Relaxed structures from a DFT study of a neutral Sc atom on Al's site in H-covered AlN(0001)-2×2 with N adatoms

They can include metastable forms and reference structures, such as a clean host or a free molecule. Learned potentials proposed many of the starting structures, and made any amorphous part.

A slab (Al59B3F9H15N63Sc), relaxed in r2SCAN+rVV10 with the first 45 atoms held:
150
Lattice="10.7519 0 0 -5.3759 9.3114 0 0 0 27.5" pbc="T T F"
F 0.502 0.077 6
F 2.504 1.078 6
F 7.746 1.948 6
F 5.878 3.181 6
F 7.88 4.182 6
F 2.37 5.052 6
F 0.502 6.285 6
F 2.504 7.286 6
F -3.006 8.156 6
B 1.792 0 6.457
B 7.168 3.104 6.457
B 1.792 6.208 6.457
H 7.168 0 6.987
H -0.896 1.552 6.987
H 4.48 1.552 6.987
H 1.792 3.104 6.987
H -0.896 4.656 6.987
H 4.48 4.656 6.987
H -3.584 6.208 6.987
H -0.896 7.76 6.987
H 4.48 7.76 6.987
N 1.792 0 7.997
N 7.168 0 7.997
N -0.896 1.552 7.997
N 4.48 1.552 7.997
N 1.792 3.104 7.997
N 7.168 3.104 7.997
N -0.896 4.656 7.997
N 4.48 4.656 7.997
N -3.584 6.208 7.997
N 1.792 6.208 7.997
N -0.896 7.76 7.997
N 4.48 7.76 7.997
Al 3.584 0 8.585
Al 8.96 0 8.585
Al 0.896 1.552 8.585
Al 6.272 1.552 8.585
Al -1.792 3.104 8.585
Al 3.584 3.104 8.585
Al 0.896 4.656 8.585
Al 6.272 4.656 8.585
Al -1.792 6.208 8.585
Al 3.584 6.208 8.585
Al -4.48 7.76 8.585
Al 0.896 7.76 8.585
N 3.591 0 10.469
N 8.96 0.001 10.463
N 6.268 1.545 10.468
N 0.892 1.558 10.478
N -1.784 3.103 10.469
N 3.583 3.104 10.463
N 0.893 4.648 10.469
N 6.268 4.662 10.477
N -1.792 6.207 10.461
N 3.592 6.208 10.468
N 0.892 7.766 10.476
N 6.269 7.753 10.469
Al 7.169 0.004 11.094
Al 4.481 1.55 11.087
Al 9.854 1.553 11.099
Al 1.792 3.106 11.099
Al 7.17 3.099 11.075
Al -0.895 4.654 11.087
Al 4.476 4.657 11.094
Al -3.583 6.212 11.094
Al 1.795 6.203 11.075
Al -0.9 7.761 11.094
Al 4.481 7.758 11.087
Al -3.582 9.309 11.08
N 7.174 0.008 12.974
N 4.479 1.553 12.96
N 9.849 1.551 12.982
N 1.797 3.109 12.982
N 7.173 3.095 12.963
N -0.896 4.656 12.96
N 4.47 4.654 12.974
N -3.578 6.215 12.974
N 1.797 6.199 12.963
N -0.906 7.758 12.974
N 4.48 7.761 12.96
N -3.581 9.305 12.972
Al 3.591 0.012 13.594
Al 0.897 1.55 13.57
Al 6.259 1.553 13.592
Al -1.788 3.117 13.594
Al 3.593 3.091 13.599
Al 0.882 4.659 13.594
Al 6.273 4.654 13.55
Al -1.785 6.195 13.597
Al 3.589 6.22 13.592
Al 0.897 7.758 13.55
Al 6.258 7.759 13.594
Al 3.59 9.298 13.599
N 0.896 1.551 15.436
N 6.272 4.655 15.403
N 0.896 7.759 15.403
N 3.601 0.022 15.483
N 6.244 1.552 15.482
N -1.782 3.13 15.483
N 3.602 3.082 15.486
N 0.868 4.66 15.483
N -1.778 6.182 15.485
N 3.598 6.232 15.482
N 6.244 7.755 15.483
N 3.594 9.285 15.486
Al 1.792 0 16.044
Al -0.896 1.552 16.043
Al 1.792 3.104 16.043
Al 7.156 3.116 16.038
Al 4.497 4.66 16.037
Al 1.787 6.224 16.038
Al 7.163 6.191 16.037
Al -0.879 7.755 16.037
Al 1.78 9.299 16.037
Al 4.478 1.551 16.21
Al -0.895 4.653 16.211
Al 4.481 7.761 16.21
N 9.789 1.552 17.877
N 7.12 3.133 17.879
N 1.825 3.162 17.877
N 4.529 4.682 17.879
N 7.166 6.152 17.879
N 1.79 6.263 17.879
N -0.847 7.734 17.879
N -3.551 9.254 17.877
N 1.744 9.282 17.879
N 4.469 1.552 18.338
N -0.89 4.646 18.338
N 4.486 7.769 18.338
Al 6.272 4.656 18.518
Al 0.896 7.759 18.518
Al 6.433 1.552 18.648
Al 3.503 6.067 18.648
Al -1.873 6.348 18.647
Al 8.816 0.154 18.652
Sc 0.897 1.552 18.681
Al 8.816 2.95 18.654
Al 3.522 3.305 18.653
Al 1.101 4.703 18.654
Al -4.275 7.712 18.654
Al -1.853 9.11 18.654
N 8.019 1.552 19.842
N 2.711 4.695 19.842
N -2.665 7.72 19.842
H 6.272 4.656 20.148
H 0.896 7.76 20.148
H 0.907 1.557 20.584
H 8.012 1.551 20.855
H 2.714 4.699 20.855
H -2.662 7.714 20.855

A slab (Al59B3F9H15N63Sc), relaxed in r2SCAN+rVV10 with the first 45 atoms held:
150
Lattice="10.7519 0 0 -5.3759 9.3114 0 0 0 27.5" pbc="T T F"
F 0.502 0.077 6
F 2.504 1.078 6
F 7.746 1.948 6
F 5.878 3.181 6
F 7.88 4.182 6
F 2.37 5.052 6
F 0.502 6.285 6
F 2.504 7.286 6
F -3.006 8.156 6
B 1.792 0 6.457
B 7.168 3.104 6.457
B 1.792 6.208 6.457
H 7.168 0 6.987
H -0.896 1.552 6.987
H 4.48 1.552 6.987
H 1.792 3.104 6.987
H -0.896 4.656 6.987
H 4.48 4.656 6.987
H -3.584 6.208 6.987
H -0.896 7.76 6.987
H 4.48 7.76 6.987
N 1.792 0 7.997
N 7.168 0 7.997
N -0.896 1.552 7.997
N 4.48 1.552 7.997
N 1.792 3.104 7.997
N 7.168 3.104 7.997
N -0.896 4.656 7.997
N 4.48 4.656 7.997
N -3.584 6.208 7.997
N 1.792 6.208 7.997
N -0.896 7.76 7.997
N 4.48 7.76 7.997
Al 3.584 0 8.585
Al 8.96 0 8.585
Al 0.896 1.552 8.585
Al 6.272 1.552 8.585
Al -1.792 3.104 8.585
Al 3.584 3.104 8.585
Al 0.896 4.656 8.585
Al 6.272 4.656 8.585
Al -1.792 6.208 8.585
Al 3.584 6.208 8.585
Al -4.48 7.76 8.585
Al 0.896 7.76 8.585
N 3.591 0.001 10.469
N 8.962 0.001 10.462
N 6.268 1.546 10.469
N 0.893 1.559 10.477
N -1.785 3.103 10.469
N 3.584 3.104 10.462
N 0.893 4.647 10.469
N 6.267 4.661 10.478
N -1.794 6.206 10.462
N 3.593 6.206 10.469
N 0.892 7.766 10.477
N 6.27 7.753 10.469
Al 7.17 0.006 11.091
Al -0.897 1.555 11.096
Al 4.48 1.552 11.09
Al 1.795 3.107 11.098
Al 7.17 3.101 11.079
Al -0.895 4.653 11.086
Al 4.476 4.655 11.098
Al -3.586 6.21 11.096
Al 1.795 6.203 11.073
Al -0.902 7.761 11.091
Al 4.482 7.757 11.086
Al -3.583 9.308 11.079
N 7.178 0.011 12.97
N 4.479 1.554 12.963
N 9.852 1.554 12.978
N 1.803 3.111 12.979
N 7.172 3.099 12.97
N 4.468 4.65 12.98
N -0.897 4.655 12.959
N -3.584 6.212 12.977
N 1.797 6.199 12.961
N -0.91 7.756 12.97
N 4.481 7.76 12.959
N -3.582 9.305 12.97
Al 0.895 7.761 13.536
Al 3.589 0.012 13.592
Al 0.901 1.555 13.564
Al 6.259 1.553 13.592
Al -1.786 3.116 13.596
Al 3.593 3.089 13.618
Al 0.883 4.655 13.59
Al 6.266 4.653 13.564
Al -1.79 6.191 13.593
Al 3.591 6.218 13.59
Al 6.259 7.76 13.596
Al 3.597 9.301 13.593
N 0.906 1.563 15.425
N 6.257 4.652 15.425
N 0.891 7.768 15.384
N 3.597 0.017 15.478
N 6.251 1.549 15.478
N -1.779 3.125 15.489
N 3.601 3.074 15.515
N 0.867 4.659 15.477
N -1.79 6.175 15.479
N 3.596 6.234 15.477
N 6.247 7.759 15.489
N 3.611 9.293 15.479
Al 1.79 0.013 16.036
Al -0.874 1.555 16.045
Al 7.157 3.112 16.036
Al 1.778 6.231 16.008
Al 7.154 6.19 16.045
Al -0.885 7.749 16.016
Al 1.795 9.296 16.016
Al 1.79 3.111 16.069
Al 4.475 4.66 16.069
Al 4.493 1.529 16.233
Al -0.897 4.656 16.206
Al 4.48 7.76 16.205
N 1.754 6.274 17.833
N 1.785 0.035 17.88
N -0.847 1.558 17.896
N 1.727 3.134 17.917
N 7.141 3.128 17.88
N 4.486 4.727 17.917
N 7.138 6.169 17.896
N -0.869 7.714 17.852
N 1.818 9.266 17.852
N 4.563 1.408 18.291
N -0.918 4.66 18.337
N 4.487 7.781 18.337
Al 0.911 1.562 18.507
Al 6.256 4.648 18.507
Al 0.883 7.781 18.478
Al 8.883 0.158 18.637
Al 6.483 1.509 18.614
Al 8.862 2.944 18.641
Al -1.891 6.353 18.637
Al -4.293 7.765 18.641
Al -1.861 9.107 18.614
Al 1.044 4.737 18.653
Al 3.439 6.12 18.653
Sc 3.507 3.237 18.938
N 8.072 1.539 19.822
N -2.681 7.746 19.822
N 2.535 4.921 19.936
H 1.087 1.589 20.142
H 6.146 4.509 20.142
H 0.86 7.822 20.11
H 8.047 1.534 20.835
H -2.664 7.765 20.835
H 2.434 5.096 20.928

A slab (Al59B3F9H15N63Sc), relaxed in r2SCAN+rVV10 with the first 45 atoms held:
150
Lattice="10.7519 0 0 -5.3759 9.3114 0 0 0 27.5" pbc="T T F"
F 0.502 0.077 6
F 2.504 1.078 6
F 7.746 1.948 6
F 5.878 3.181 6
F 7.88 4.182 6
F 2.37 5.052 6
F 0.502 6.285 6
F 2.504 7.286 6
F -3.006 8.156 6
B 1.792 0 6.457
B 7.168 3.104 6.457
B 1.792 6.208 6.457
H 7.168 0 6.987
H -0.896 1.552 6.987
H 4.48 1.552 6.987
H 1.792 3.104 6.987
H -0.896 4.656 6.987
H 4.48 4.656 6.987
H -3.584 6.208 6.987
H -0.896 7.76 6.987
H 4.48 7.76 6.987
N 1.792 0 7.997
N 7.168 0 7.997
N -0.896 1.552 7.997
N 4.48 1.552 7.997
N 1.792 3.104 7.997
N 7.168 3.104 7.997
N -0.896 4.656 7.997
N 4.48 4.656 7.997
N -3.584 6.208 7.997
N 1.792 6.208 7.997
N -0.896 7.76 7.997
N 4.48 7.76 7.997
Al 3.584 0 8.585
Al 8.96 0 8.585
Al 0.896 1.552 8.585
Al 6.272 1.552 8.585
Al -1.792 3.104 8.585
Al 3.584 3.104 8.585
Al 0.896 4.656 8.585
Al 6.272 4.656 8.585
Al -1.792 6.208 8.585
Al 3.584 6.208 8.585
Al -4.48 7.76 8.585
Al 0.896 7.76 8.585
N 8.962 0.001 10.463
N 6.27 1.545 10.47
N 0.89 1.558 10.475
N -1.782 3.103 10.469
N 3.583 3.105 10.463
N 0.892 4.651 10.469
N 6.269 4.664 10.475
N -1.793 6.206 10.463
N 3.59 6.209 10.469
N 0.893 7.764 10.475
N 6.268 7.751 10.469
N -1.785 9.31 10.47
Al 7.17 0 11.092
Al 4.481 1.55 11.09
Al 9.852 1.553 11.099
Al 1.789 3.107 11.092
Al 7.172 3.103 11.073
Al -0.895 4.654 11.091
Al 4.478 4.66 11.092
Al -3.583 6.211 11.099
Al 1.794 6.204 11.08
Al -0.898 7.758 11.092
Al 4.481 7.758 11.091
Al -3.585 9.307 11.073
N 7.179 0 12.969
N 4.479 1.553 12.967
N 9.846 1.551 12.984
N 1.789 3.111 12.969
N 7.177 3.104 12.959
N -0.896 4.657 12.966
N 4.475 4.662 12.969
N -3.578 6.215 12.984
N 1.797 6.199 12.974
N -0.901 7.75 12.969
N 4.479 7.76 12.966
N -3.589 9.303 12.959
Al 3.582 -0.001 13.577
Al 0.9 1.55 13.56
Al 6.274 1.553 13.577
Al -1.787 3.117 13.599
Al 3.584 3.104 13.583
Al 0.882 4.656 13.599
Al 6.272 4.651 13.56
Al -1.784 6.195 13.604
Al 3.59 6.22 13.599
Al 0.896 7.76 13.56
Al 6.258 7.762 13.599
Al 3.591 9.298 13.604
N 0.906 1.551 15.423
N 6.338 1.552 15.443
N 3.552 3.16 15.447
N 6.268 4.647 15.423
N 0.892 7.767 15.423
N -1.825 9.254 15.443
N -1.765 3.131 15.495
N 0.86 4.666 15.496
N -1.782 6.17 15.498
N 3.593 6.244 15.495
N 6.235 7.75 15.495
N 3.611 9.284 15.498
Al -0.874 1.552 16.043
Al 1.781 6.226 16.044
Al 7.157 6.189 16.043
Al 1.775 3.111 16.051
Al 7.182 3.114 16.051
Al 4.482 4.673 16.051
Al -0.894 7.742 16.051
Al -3.6 9.304 16.051
Al 1.806 9.301 16.051
Al -0.896 4.655 16.216
Al 4.48 7.759 16.216
Sc 4.481 1.551 16.357
N 1.807 0.033 17.907
N -0.85 1.553 17.888
N 1.806 3.072 17.907
N 7.132 3.107 17.907
N 4.5 4.628 17.907
N 1.769 6.248 17.888
N 7.144 6.168 17.888
N -0.876 7.789 17.907
N 1.756 9.309 17.907
N -0.896 4.656 18.335
N 4.48 7.76 18.335
Al 0.908 1.552 18.525
Al 6.266 4.645 18.524
Al 0.889 7.771 18.524
Al 8.871 0.166 18.646
Al 8.871 2.938 18.648
Al 1.084 4.662 18.648
Al 3.485 6.048 18.648
Al -1.891 6.368 18.646
Al -4.292 7.754 18.647
N 4.48 1.552 18.669
Al 6.463 1.552 18.789
Al 3.488 3.27 18.788
Al -1.888 9.146 18.789
N 8.105 1.552 19.867
N 2.667 4.691 19.868
N -2.708 7.724 19.867
H 0.9 1.552 20.156
H 6.27 4.652 20.156
H 0.893 7.764 20.156
H 8.163 1.551 20.878
H 2.639 4.741 20.879
H -2.737 7.674 20.879

A slab (Al59B3F9H15N63Sc), relaxed in r2SCAN+rVV10 with the first 45 atoms held:
150
Lattice="10.7519 0 0 -5.3759 9.3114 0 0 0 27.5" pbc="T T F"
F 0.502 0.077 6
F 2.504 1.078 6
F 7.746 1.948 6
F 5.878 3.181 6
F 7.88 4.182 6
F 2.37 5.052 6
F 0.502 6.285 6
F 2.504 7.286 6
F -3.006 8.156 6
B 1.792 0 6.457
B 7.168 3.104 6.457
B 1.792 6.208 6.457
H 7.168 0 6.987
H -0.896 1.552 6.987
H 4.48 1.552 6.987
H 1.792 3.104 6.987
H -0.896 4.656 6.987
H 4.48 4.656 6.987
H -3.584 6.208 6.987
H -0.896 7.76 6.987
H 4.48 7.76 6.987
N 1.792 0 7.997
N 7.168 0 7.997
N -0.896 1.552 7.997
N 4.48 1.552 7.997
N 1.792 3.104 7.997
N 7.168 3.104 7.997
N -0.896 4.656 7.997
N 4.48 4.656 7.997
N -3.584 6.208 7.997
N 1.792 6.208 7.997
N -0.896 7.76 7.997
N 4.48 7.76 7.997
Al 3.584 0 8.585
Al 8.96 0 8.585
Al 0.896 1.552 8.585
Al 6.272 1.552 8.585
Al -1.792 3.104 8.585
Al 3.584 3.104 8.585
Al 0.896 4.656 8.585
Al 6.272 4.656 8.585
Al -1.792 6.208 8.585
Al 3.584 6.208 8.585
Al -4.48 7.76 8.585
Al 0.896 7.76 8.585
N 6.27 1.545 10.467
N 0.894 1.561 10.485
N -1.786 3.104 10.466
N 3.581 3.104 10.469
N 0.894 4.646 10.476
N 6.269 4.661 10.475
N -1.792 6.209 10.46
N 3.592 6.208 10.467
N 0.891 7.766 10.475
N 6.268 7.751 10.466
N -1.783 9.31 10.466
N 3.584 9.31 10.46
Al 7.169 0.003 11.094
Al 4.484 1.546 11.084
Al 9.847 1.553 11.091
Al 1.793 3.108 11.118
Al 7.17 3.1 11.077
Al -0.899 4.655 11.084
Al 4.479 4.661 11.093
Al -3.584 6.211 11.094
Al 1.796 6.208 11.073
Al -0.899 7.76 11.097
Al 4.481 7.758 11.089
Al -3.579 9.303 11.071
N 7.175 0.007 12.971
N 4.488 1.543 12.954
N 9.833 1.549 12.966
N 1.798 3.112 13.027
N 7.172 3.096 12.968
N -0.909 4.66 12.954
N 4.478 4.662 12.97
N -3.579 6.215 12.971
N 1.8 6.21 12.959
N -0.905 7.757 12.978
N 4.48 7.76 12.964
N -3.574 9.291 12.955
Al 0.879 1.518 13.539
Al 3.59 0.012 13.596
Al 6.266 1.549 13.598
Al -1.787 3.116 13.596
Al 3.629 3.091 13.591
Al 0.864 4.689 13.586
Al 6.28 4.657 13.557
Al -1.792 6.199 13.603
Al 3.589 6.219 13.597
Al 0.896 7.765 13.557
Al 6.258 7.754 13.597
Al 3.586 9.295 13.602
N 0.819 1.416 15.373
N 6.3 4.661 15.413
N 0.888 7.786 15.413
N 3.594 0.031 15.491
N 6.278 1.542 15.488
N -1.771 3.128 15.491
N 3.751 3.074 15.461
N 0.787 4.786 15.457
N -1.803 6.207 15.491
N 3.592 6.221 15.492
N 6.236 7.73 15.489
N 3.577 9.265 15.492
Al 9.838 1.523 16.045
Sc 1.783 3.088 16.03
Al 7.168 3.115 16.044
Al 4.534 4.666 16.048
Al 1.774 6.259 16.049
Al -0.886 7.765 16.043
Al -3.6 9.28 16.046
Al 7.158 6.195 16.056
Al 1.786 9.297 16.056
Al 4.525 1.539 16.219
Al -0.929 4.688 16.219
Al 4.477 7.753 16.214
N 1.778 0.021 17.887
N -0.87 1.55 17.887
N 7.15 3.132 17.888
N 4.513 4.656 17.894
N 1.776 6.236 17.894
N 7.147 6.174 17.901
N -0.863 7.759 17.887
N 1.773 9.277 17.901
N 1.757 3.043 18.052
N 4.483 7.763 18.339
N 4.491 1.551 18.357
N -0.901 4.664 18.357
Al 6.272 4.65 18.528
Al 0.891 7.757 18.528
Al 0.866 1.499 18.575
Al 8.865 0.161 18.661
Al 6.463 1.551 18.663
Al 8.865 2.945 18.652
Al 3.508 3.274 18.706
Al 1.082 4.675 18.706
Al 3.499 6.06 18.654
Al -1.887 6.373 18.662
Al -4.293 7.758 18.662
Al -1.882 9.15 18.652
N 8.065 1.556 19.843
N -2.684 7.762 19.843
N 2.722 4.713 19.872
H 0.773 1.34 20.195
H 6.265 4.629 20.158
H 0.878 7.74 20.158
H 8.07 1.558 20.856
H 2.735 4.735 20.885
H -2.684 7.766 20.856

A slab (Al59B3F9H15N63Sc), relaxed in r2SCAN+rVV10 with the first 45 atoms held:
150
Lattice="10.7519 0 0 -5.3759 9.3114 0 0 0 27.5" pbc="T T F"
F 0.502 0.077 6
F 2.504 1.078 6
F 7.746 1.948 6
F 5.878 3.181 6
F 7.88 4.182 6
F 2.37 5.052 6
F 0.502 6.285 6
F 2.504 7.286 6
F -3.006 8.156 6
B 1.792 0 6.457
B 7.168 3.104 6.457
B 1.792 6.208 6.457
H 7.168 0 6.987
H -0.896 1.552 6.987
H 4.48 1.552 6.987
H 1.792 3.104 6.987
H -0.896 4.656 6.987
H 4.48 4.656 6.987
H -3.584 6.208 6.987
H -0.896 7.76 6.987
H 4.48 7.76 6.987
N 1.792 0 7.997
N 7.168 0 7.997
N -0.896 1.552 7.997
N 4.48 1.552 7.997
N 1.792 3.104 7.997
N 7.168 3.104 7.997
N -0.896 4.656 7.997
N 4.48 4.656 7.997
N -3.584 6.208 7.997
N 1.792 6.208 7.997
N -0.896 7.76 7.997
N 4.48 7.76 7.997
Al 3.584 0 8.585
Al 8.96 0 8.585
Al 0.896 1.552 8.585
Al 6.272 1.552 8.585
Al -1.792 3.104 8.585
Al 3.584 3.104 8.585
Al 0.896 4.656 8.585
Al 6.272 4.656 8.585
Al -1.792 6.208 8.585
Al 3.584 6.208 8.585
Al -4.48 7.76 8.585
Al 0.896 7.76 8.585
N 8.96 0 10.462
N 0.884 1.55 10.471
N 6.281 1.543 10.462
N -1.784 3.104 10.473
N 3.584 3.104 10.492
N 0.885 4.658 10.463
N 6.279 4.664 10.471
N -1.792 6.208 10.462
N 3.587 6.218 10.463
N 0.892 7.766 10.481
N 6.268 7.752 10.473
N -1.789 9.3 10.462
Al 7.173 -0.001 11.1
Al 4.498 1.522 11.072
Al 9.846 1.552 11.101
Al 1.76 3.108 11.08
Al 7.17 3.1 11.08
Al -0.901 4.656 11.094
Al 4.492 4.686 11.08
Al -3.579 6.216 11.101
Al 1.795 6.203 11.082
Al -0.898 7.755 11.1
Al 4.482 7.764 11.094
Al -3.582 9.308 11.08
N 4.554 1.423 12.923
N 1.652 3.113 12.938
N 4.542 4.782 12.938
N 1.8 0 12.976
N 9.819 1.545 12.985
N 7.163 3.097 12.976
N -0.924 4.663 12.97
N -3.56 6.236 12.985
N 1.801 6.192 12.978
N -0.897 7.73 12.983
N 4.487 7.787 12.97
N 1.818 9.298 12.983
Al 0.859 1.541 13.565
Al 6.289 1.524 13.603
Al -1.794 3.116 13.604
Sc 3.592 3.09 13.596
Al 0.845 4.666 13.607
Al 6.299 4.682 13.565
Al -1.786 6.195 13.615
Al 3.6 6.257 13.607
Al 0.901 7.751 13.565
Al 6.262 7.768 13.604
Al -1.776 9.283 13.603
Al 3.591 9.3 13.616
N 0.894 1.555 15.426
N 6.27 4.659 15.426
N 0.897 7.757 15.424
N 3.599 0.022 15.499
N 6.245 1.549 15.5
N -1.783 3.129 15.499
N 0.867 4.654 15.506
N -1.779 6.185 15.507
N 3.6 6.232 15.506
N 6.246 7.764 15.499
N 3.597 9.289 15.507
N 3.598 3.079 15.651
Al 1.787 0.016 16.057
Al -0.886 1.555 16.058
Al 1.765 3.09 16.103
Al 7.157 3.116 16.057
Al 4.505 4.672 16.103
Al 1.786 6.218 16.06
Al 7.16 6.2 16.058
Al -0.88 7.758 16.059
Al 1.785 9.297 16.059
Al -0.901 4.657 16.233
Al 4.482 7.764 16.232
Al 4.489 1.536 16.27
N 1.776 0.037 17.901
N -0.867 1.558 17.9
N 1.749 3.075 17.944
N 7.144 3.136 17.901
N 4.526 4.679 17.944
N 1.774 6.239 17.904
N 7.149 6.185 17.9
N -0.862 7.764 17.902
N 1.771 9.285 17.902
N 4.482 1.548 18.374
N -0.904 4.663 18.355
N 4.478 7.77 18.356
Al 0.894 7.763 18.534
Al 0.882 1.543 18.553
Al 6.286 4.663 18.553
Al 8.864 0.167 18.664
Al 6.458 1.554 18.674
Al 8.861 2.947 18.664
Al 3.486 3.274 18.664
Al 1.073 4.667 18.684
Al 3.486 6.06 18.684
Al -1.889 6.375 18.664
Al -4.295 7.767 18.664
Al -1.887 9.151 18.674
N 8.062 1.556 19.851
N 2.678 4.672 19.864
N -2.691 7.763 19.851
H 0.861 1.496 20.182
H 6.338 4.658 20.182
H 0.896 7.76 20.164
H 8.067 1.556 20.864
H 2.683 4.664 20.877
H -2.693 7.759 20.864

A slab (Al59B3F9H15N63Sc), relaxed in r2SCAN+rVV10 with the first 45 atoms held:
150
Lattice="10.7519 0 0 -5.3759 9.3114 0 0 0 27.5" pbc="T T F"
F 0.502 0.077 6
F 2.504 1.078 6
F 7.746 1.948 6
F 5.878 3.181 6
F 7.88 4.182 6
F 2.37 5.052 6
F 0.502 6.285 6
F 2.504 7.286 6
F -3.006 8.156 6
B 1.792 0 6.457
B 7.168 3.104 6.457
B 1.792 6.208 6.457
H 7.168 0 6.987
H -0.896 1.552 6.987
H 4.48 1.552 6.987
H 1.792 3.104 6.987
H -0.896 4.656 6.987
H 4.48 4.656 6.987
H -3.584 6.208 6.987
H -0.896 7.76 6.987
H 4.48 7.76 6.987
N 1.792 0 7.997
N 7.168 0 7.997
N -0.896 1.552 7.997
N 4.48 1.552 7.997
N 1.792 3.104 7.997
N 7.168 3.104 7.997
N -0.896 4.656 7.997
N 4.48 4.656 7.997
N -3.584 6.208 7.997
N 1.792 6.208 7.997
N -0.896 7.76 7.997
N 4.48 7.76 7.997
Al 3.584 0 8.585
Al 8.96 0 8.585
Al 0.896 1.552 8.585
Al 6.272 1.552 8.585
Al -1.792 3.104 8.585
Al 3.584 3.104 8.585
Al 0.896 4.656 8.585
Al 6.272 4.656 8.585
Al -1.792 6.208 8.585
Al 3.584 6.208 8.585
Al -4.48 7.76 8.585
Al 0.896 7.76 8.585
N 6.269 1.545 10.472
N 0.892 1.558 10.521
N -1.793 3.113 10.462
N 3.597 3.106 10.455
N 0.889 4.661 10.462
N 6.268 4.662 10.475
N -1.792 6.208 10.465
N 3.591 6.207 10.472
N 6.265 7.74 10.461
N 0.892 7.766 10.475
N -1.771 9.308 10.461
N 3.575 9.302 10.455
Al 7.161 0.001 11.101
Al 4.482 1.55 11.092
Al 9.812 1.553 11.081
Al 1.813 3.142 11.081
Al 7.163 3.102 11.082
Al -0.895 4.654 11.092
Al 4.482 4.662 11.101
Al -3.582 6.203 11.101
Al 1.796 6.211 11.082
Al -0.894 7.755 11.101
Al 4.481 7.757 11.092
Al -3.561 9.272 11.061
N 9.683 1.55 12.939
N 1.88 3.253 12.939
N -3.497 9.16 12.927
N 7.143 0 12.983
N 4.47 1.552 12.971
N 7.142 3.103 12.972
N -0.891 4.648 12.971
N 4.492 4.677 12.983
N -3.569 6.184 12.983
N 1.806 6.229 12.972
N -0.884 7.735 12.983
N 4.485 7.768 12.971
Sc 0.898 1.549 13.494
Al 6.252 1.553 13.604
Al 3.623 3.121 13.609
Al 8.924 3.127 13.604
Al 0.894 4.699 13.604
Al 6.273 4.653 13.572
Al -1.781 6.188 13.609
Al 3.593 6.225 13.604
Al 6.27 7.718 13.604
Al 0.897 7.757 13.572
Al -1.755 9.292 13.603
Al 3.549 9.287 13.609
N 6.273 4.654 15.429
N 0.897 7.758 15.429
N 3.601 0.019 15.499
N 0.897 1.551 15.51
N 6.244 1.552 15.499
N -1.784 3.127 15.5
N 3.601 3.084 15.502
N 0.872 4.66 15.499
N -1.777 6.182 15.501
N 3.598 6.232 15.499
N 6.248 7.754 15.499
N 3.593 9.286 15.503
Al -0.896 1.552 16.074
Al 1.792 3.104 16.074
Al 7.157 3.115 16.061
Al 4.496 4.659 16.06
Al 1.788 6.223 16.061
Al 7.163 6.191 16.06
Al -0.88 7.755 16.06
Al -3.583 9.31 16.075
Al 1.781 9.299 16.06
Al 4.479 1.551 16.226
Al -0.895 4.654 16.226
Al 4.481 7.759 16.226
N 1.78 0.021 17.915
N -0.87 1.552 17.915
N 1.779 3.082 17.914
N 7.149 3.133 17.904
N 4.515 4.658 17.903
N 1.777 6.239 17.904
N 7.152 6.176 17.903
N -0.861 7.757 17.903
N 1.772 9.282 17.903
N 4.479 1.551 18.355
N -0.895 4.654 18.355
N 4.481 7.76 18.355
Al 0.896 1.552 18.525
Al 6.272 4.655 18.534
Al 0.896 7.759 18.534
Al 8.862 0.161 18.672
Al 6.455 1.551 18.666
Al 8.862 2.942 18.673
Al 3.494 3.269 18.672
Al 1.085 4.66 18.673
Al 3.493 6.049 18.667
Al -1.883 6.365 18.666
Al -4.291 7.755 18.673
Al -1.882 9.146 18.673
N 8.053 1.551 19.857
N 2.694 4.664 19.857
N -2.682 7.749 19.857
H 0.896 1.551 20.158
H 6.273 4.655 20.165
H 0.896 7.76 20.165
H 8.048 1.551 20.87
H 2.697 4.669 20.87
H -2.679 7.743 20.87
